Relaxed point defects in HfSiO4 (I41/amd)

Each is one defect in a periodic cell, named by the atoms that it adds and removes. Nearby atoms may have rearranged, and its site needn't be the most stable one. Unless it was free, the lattice is the bulk crystal's, which may come from another functional.

Si in place of one O atom (Hf16O63Si17, charge +5, atomic moments summing to 0.6 μB), loosely relaxed in r2SCAN:
96
Lattice="6.582 -6.582 5.9715 6.582 6.582 5.9715 -6.582 -6.582 5.9715" pbc="T T T"
O 1.174 -1.62 2.591
O -1.265 -1.29 2.616
Si 0.004 -1.583 3.719
Hf 3.337 1.632 3.746
O 3.309 -2.907 4.129
O 3.275 -0.454 4.139
O -0.084 -2.872 4.692
O 0.013 -0.443 4.874
Hf -0.011 -4.913 5.188
Si 3.276 -1.679 5.211
O 2.168 -4.92 5.548
O -2.054 -4.933 5.645
O 4.535 1.61 5.626
O -4.493 -4.995 5.67
O 2.11 1.684 5.681
O 4.763 -5.242 6.158
O 2.053 -1.672 6.288
O 4.496 -1.7 6.285
Hf 6.782 4.779 6.619
Si -3.26 -4.944 6.748
Si 3.225 -4.877 6.722
Hf 6.595 -1.57 6.687
Si 3.348 1.626 6.726
Hf -0.001 -1.656 6.758
O 0.06 -6.109 7.113
O 0.036 -3.705 7.084
O 6.617 0.462 7.074
O 6.742 -3.711 7.169
O 6.508 2.868 7.153
Si 5.035 -6.446 7.486
O -3.224 -6.175 7.799
O 3.316 -6.226 7.77
O -3.304 -3.731 7.836
O 3.203 -3.738 7.827
O 3.274 0.43 7.809
O 3.41 2.846 7.807
Hf -3.273 -8.217 8.222
Si 0.009 -4.891 8.194
Hf 3.28 -1.62 8.175
Si 6.56 1.617 8.198
Hf 3.115 -8.401 8.314
O 5.364 -1.499 8.523
O -1.232 -8.187 8.634
O 1.232 -1.606 8.635
O 7.827 -1.583 8.595
O 1.158 -8.233 8.669
Si 6.664 -4.28 8.654
O -1.196 -1.593 8.652
O 5.328 -5.271 8.759
O 7.833 -5.131 9.325
O -1.192 -4.907 9.279
O 1.225 -4.948 9.277
O 5.377 1.551 9.306
O 7.778 1.619 9.264
Hf 9.815 1.642 9.539
Si 6.563 -1.628 9.591
Si -0.064 -8.201 9.744
Hf 3.212 -4.915 9.745
Si 0.027 -1.574 9.717
Hf 3.329 1.585 9.726
O 6.424 -3.261 10.017
O 3.296 -9.464 10.135
O 3.259 -7.027 10.108
O 3.379 -2.871 10.087
O 3.328 -0.441 10.118
O 9.878 -0.373 10.125
O 9.943 -2.832 10.183
O -0.037 -9.418 10.81
O -0.012 -6.985 10.787
O 0.035 -2.837 10.771
O 6.608 -0.644 10.852
O 0.085 -0.386 10.863
Hf 0.127 -11.419 11.149
Si 3.302 -8.224 11.219
Hf -0.005 -4.944 11.169
Si 3.392 -1.664 11.173
Si 9.872 -1.578 11.213
Hf 6.696 -5.075 11.358
O 4.555 -4.956 11.5
O 2.097 -4.891 11.583
O 2.08 -8.229 12.275
O 4.523 -8.237 12.291
O 2.171 -1.667 12.261
O 4.591 -1.7 12.259
O 8.667 -1.719 12.315
O 11.124 -1.356 12.354
Si 3.351 -4.934 12.622
Hf 6.571 -1.549 12.794
O 6.571 -3.688 13.053
O 6.59 -6.121 13.173
O 3.339 -6.142 13.714
O 3.329 -3.723 13.714
Hf 3.322 -8.231 14.183
Si 6.565 -4.863 14.216
O 5.376 -4.884 15.346
O 7.814 -4.825 15.266

Si in place of one O atom (Hf16O63Si17, charge -1, atomic moments summing to 0.6 μB), loosely relaxed in r2SCAN:
96
Lattice="6.582 -6.582 5.9715 6.582 6.582 5.9715 -6.582 -6.582 5.9715" pbc="T T T"
O 1.179 -1.644 2.596
O -1.286 -1.793 2.73
Si -0.008 -1.652 3.712
Hf 3.269 1.648 3.723
O 3.205 -2.803 4.071
O 3.288 -0.408 4.146
O 0.069 -2.856 4.818
O -0.01 -0.41 4.766
Si 3.297 -1.645 5.205
Hf 0.092 -4.929 5.266
O 4.5 -4.559 5.424
O -4.509 -4.97 5.625
O 4.512 1.64 5.633
O 2.189 -5.029 5.666
O -2.052 -4.937 5.653
O 2.086 1.636 5.65
O 2.099 -1.655 6.297
O 4.53 -1.66 6.269
Hf 6.645 4.754 6.615
Si 3.524 -5.067 6.747
Si -3.292 -4.936 6.706
Hf 0.025 -1.649 6.687
Hf 6.607 -1.624 6.708
Si 3.303 1.615 6.724
Si 5.594 -6.233 7.136
O 0.038 -3.722 7.126
O 6.575 2.779 7.133
O 0.012 -6.149 7.154
O 6.736 -3.597 7.152
O 6.586 0.399 7.15
O -3.32 -6.148 7.793
O 3.373 -3.779 7.808
O -3.299 -3.714 7.775
O 3.34 0.384 7.783
O 3.262 2.807 7.831
O 2.959 -6.183 7.93
Hf 3.259 -8.268 8.229
Hf -3.312 -8.221 8.202
Si 0.007 -4.925 8.222
Hf 3.322 -1.712 8.187
Si 6.587 1.596 8.242
Si 6.518 -4.718 8.319
O 1.198 -8.26 8.612
O -1.235 -8.213 8.624
O -1.191 -1.662 8.595
O 1.249 -1.676 8.577
O 5.392 -1.651 8.639
O 7.832 -1.57 8.658
O -1.238 -4.934 9.268
O 1.176 -4.88 9.343
O 7.792 -4.837 9.345
O 5.378 1.632 9.312
O 7.806 1.634 9.314
O 5.363 -4.58 9.502
Si -0.01 -8.203 9.683
Hf 3.259 -4.943 9.724
Si 0.038 -1.652 9.654
Si 6.61 -1.606 9.72
Hf 3.319 1.621 9.705
Hf 9.888 1.675 9.728
O 3.236 -9.467 10.141
O 3.336 -7.021 10.147
O 3.253 -2.865 10.12
O 9.836 -2.87 10.069
O 3.325 -0.44 10.102
O 9.984 -0.442 10.166
O 0.022 -2.891 10.721
O 0.081 -0.435 10.71
O 0.039 -9.398 10.766
O 0.004 -6.986 10.755
O 6.658 -2.79 10.834
O 6.578 -0.39 10.798
Hf 0.016 -11.446 11.07
Si 3.307 -8.242 11.208
Hf -0.01 -4.957 11.188
Hf 6.577 -4.894 11.219
Si 9.882 -1.7 11.196
Si 3.32 -1.646 11.181
O 2.063 -4.958 11.629
O 4.507 -4.974 11.675
O 4.533 -8.264 12.27
O 2.095 -8.191 12.287
O 11.063 -1.945 12.266
O 4.526 -1.651 12.267
O 2.104 -1.637 12.258
O 8.662 -1.641 12.271
Si 3.278 -4.957 12.715
Hf 6.599 -1.628 12.686
O 6.618 -6.171 13.078
O 6.602 -3.715 13.09
O 3.283 -6.164 13.799
O 3.261 -3.715 13.76
Si 6.616 -4.951 14.139
Hf 3.308 -8.226 14.187
O 7.833 -4.956 15.212
O 5.391 -4.939 15.19

Si in place of one O atom (Hf16O63Si17, charge -3, atomic moments summing to 0.6 μB), loosely relaxed in r2SCAN:
96
Lattice="6.582 -6.582 5.9715 6.582 6.582 5.9715 -6.582 -6.582 5.9715" pbc="T T T"
O 1.198 -1.621 2.604
O -1.229 -2.14 2.775
Si -0.004 -1.695 3.709
Hf 3.25 1.666 3.727
O 3.191 -2.774 4.054
O 3.309 -0.392 4.145
O -0.047 -0.43 4.751
O 0.144 -2.858 4.864
Si 3.309 -1.629 5.2
Hf 0.063 -4.931 5.255
O 4.421 -4.504 5.411
O -4.536 -4.984 5.642
O 2.121 -5.011 5.628
O 4.512 1.646 5.635
O 2.092 1.655 5.65
O -2.068 -4.926 5.654
O 4.552 4.526 6.203
O 2.113 -1.622 6.294
O 4.541 -1.648 6.264
Hf 6.621 4.79 6.642
Si 3.44 -5.11 6.729
Si -3.313 -4.933 6.701
Hf 6.62 -1.664 6.7
Hf 0.038 -1.65 6.686
Si 3.307 1.656 6.735
O 0.021 -3.719 7.137
O 6.573 0.375 7.147
O 6.632 2.756 7.097
Si 5.394 -6.292 7.231
O -0.027 -6.142 7.157
O 6.703 -3.65 7.161
O -3.308 -6.142 7.794
O -3.314 -3.707 7.77
O 3.357 -3.749 7.774
O 3.335 0.404 7.776
O 3.262 2.847 7.831
O 2.693 -6.052 7.978
Hf 3.431 -8.083 8.136
Hf -3.297 -8.209 8.193
Si -0.007 -4.921 8.231
Hf 3.334 -1.702 8.189
Si 6.576 1.592 8.224
Si 6.465 -4.805 8.324
O 1.245 -8.25 8.605
O -1.206 -8.235 8.633
O -1.179 -1.669 8.604
O 1.257 -1.673 8.57
O 5.402 -1.66 8.649
O 7.834 -1.588 8.64
O -1.263 -4.933 9.268
O 7.784 -4.87 9.338
O 5.374 1.606 9.305
O 7.795 1.637 9.294
O 1.13 -4.812 9.379
O 5.39 -4.467 9.545
Si 0.041 -8.234 9.683
Hf 3.274 -4.935 9.655
Si 0.056 -1.665 9.662
Si 6.626 -1.62 9.725
Hf 3.286 1.669 9.698
Hf 9.873 1.694 9.723
O 3.421 -7.021 10.123
O 3.251 -2.845 10.113
O 9.822 -2.847 10.052
O 3.336 -0.422 10.104
O 9.994 -0.432 10.121
O 3.227 -9.481 10.183
O 0.029 -7.002 10.749
O 0.052 -2.89 10.729
O 0.097 -0.451 10.715
O 0.051 -9.424 10.781
O 6.595 -0.395 10.791
O 6.721 -2.779 10.862
Hf -0.087 -11.526 11.194
Si 3.325 -8.237 11.192
Hf -0.001 -4.953 11.189
Hf 6.577 -4.888 11.216
Si 9.922 -1.667 11.184
Si 3.332 -1.631 11.181
O 2.086 -4.981 11.607
O 4.534 -4.973 11.694
O 4.541 -8.26 12.277
O 2.108 -8.162 12.274
O 2.124 -1.627 12.267
O 4.551 -1.649 12.261
O 8.703 -1.611 12.257
Si 3.286 -4.955 12.701
Hf 6.654 -1.627 12.708
O 6.625 -6.174 13.083
O 6.602 -3.723 13.111
O 3.275 -6.16 13.786
O 3.266 -3.711 13.751
Hf 3.316 -8.217 14.178
Si 6.612 -4.961 14.166
O 5.374 -4.972 15.202
O 7.821 -4.977 15.231

Si in place of one O atom (Hf16O63Si17, charge -5, atomic moments summing to 0.7 μB), loosely relaxed in r2SCAN:
96
Lattice="6.582 -6.582 5.9715 6.582 6.582 5.9715 -6.582 -6.582 5.9715" pbc="T T T"
O 1.19 -1.633 2.624
O -1.292 -2.085 2.805
Si -0.039 -1.675 3.7
Hf 3.27 1.715 3.769
O 3.193 -2.768 4.061
O 3.287 -0.374 4.168
O -0.041 -0.42 4.762
O 0.105 -2.842 4.863
Hf 0.029 -4.928 5.243
Si 3.295 -1.622 5.203
O 4.376 -4.598 5.417
O -4.518 -5.021 5.646
O 2.059 -5.012 5.596
O 4.504 1.653 5.648
O -2.058 -4.968 5.679
O 2.091 1.681 5.676
O 4.567 4.48 6.188
O 4.525 -1.664 6.267
O 2.094 -1.639 6.29
Hf 6.601 4.865 6.63
Si 3.36 -5.244 6.705
Si -3.312 -4.945 6.71
Hf 6.612 -1.661 6.698
Hf 0.014 -1.647 6.683
Si 3.305 1.668 6.765
O 0.016 -3.724 7.136
O 6.632 2.777 7.099
O -0.079 -6.148 7.165
O 6.734 -3.64 7.188
O 6.552 0.382 7.158
Si 5.354 -6.254 7.333
O 3.335 -3.782 7.741
O -3.314 -6.136 7.822
O -3.312 -3.705 7.769
O 3.327 0.381 7.761
O 3.264 2.845 7.867
Hf 3.429 -7.897 7.992
O 2.469 -6.014 7.963
Hf -3.319 -8.201 8.19
Si -0.006 -4.926 8.237
Hf 3.321 -1.734 8.183
Si 6.559 1.615 8.217
Si 6.515 -4.804 8.349
O 1.207 -8.264 8.607
O -1.186 -1.681 8.587
O 1.243 -1.684 8.573
O 5.389 -1.666 8.642
O -1.239 -8.245 8.657
O 7.812 -1.594 8.654
O -1.27 -4.922 9.272
O 5.363 1.618 9.308
O 7.778 1.652 9.282
O 1.104 -4.776 9.405
O 7.816 -4.816 9.376
Hf 3.297 -4.977 9.569
O 5.413 -4.467 9.558
Si 0.021 -8.245 9.698
Si 0.037 -1.679 9.657
Si 6.6 -1.619 9.731
Hf 3.262 1.681 9.703
Hf 9.86 1.701 9.706
O 3.338 -7.037 10.115
O 3.272 -2.859 10.098
O 9.84 -2.792 10.068
O 3.331 -0.438 10.095
O 9.96 -0.412 10.064
O 3.211 -9.575 10.332
O 0.039 -2.89 10.726
O 0.046 -0.459 10.695
O 0.029 -9.422 10.812
O 0.008 -6.996 10.751
O 6.573 -0.388 10.783
O 6.659 -2.774 10.87
Si 3.296 -8.245 11.187
Hf 0.005 -4.933 11.203
Hf 6.572 -4.875 11.243
Si 3.331 -1.647 11.172
Si 9.928 -1.562 11.234
Hf -0.098 -11.585 11.276
O 2.068 -4.986 11.622
O 4.546 -4.986 11.717
O 8.622 -1.701 12.215
O 4.523 -8.217 12.272
O 2.092 -8.144 12.296
O 4.541 -1.652 12.266
O 2.134 -1.639 12.26
Si 3.277 -4.952 12.69
Hf 6.633 -1.634 12.732
O 6.631 -6.181 13.096
O 6.581 -3.734 13.124
O 3.259 -3.706 13.743
O 3.251 -6.154 13.777
Hf 3.299 -8.208 14.195
Si 6.598 -4.969 14.187
O 5.339 -4.986 15.182
O 7.817 -4.989 15.229
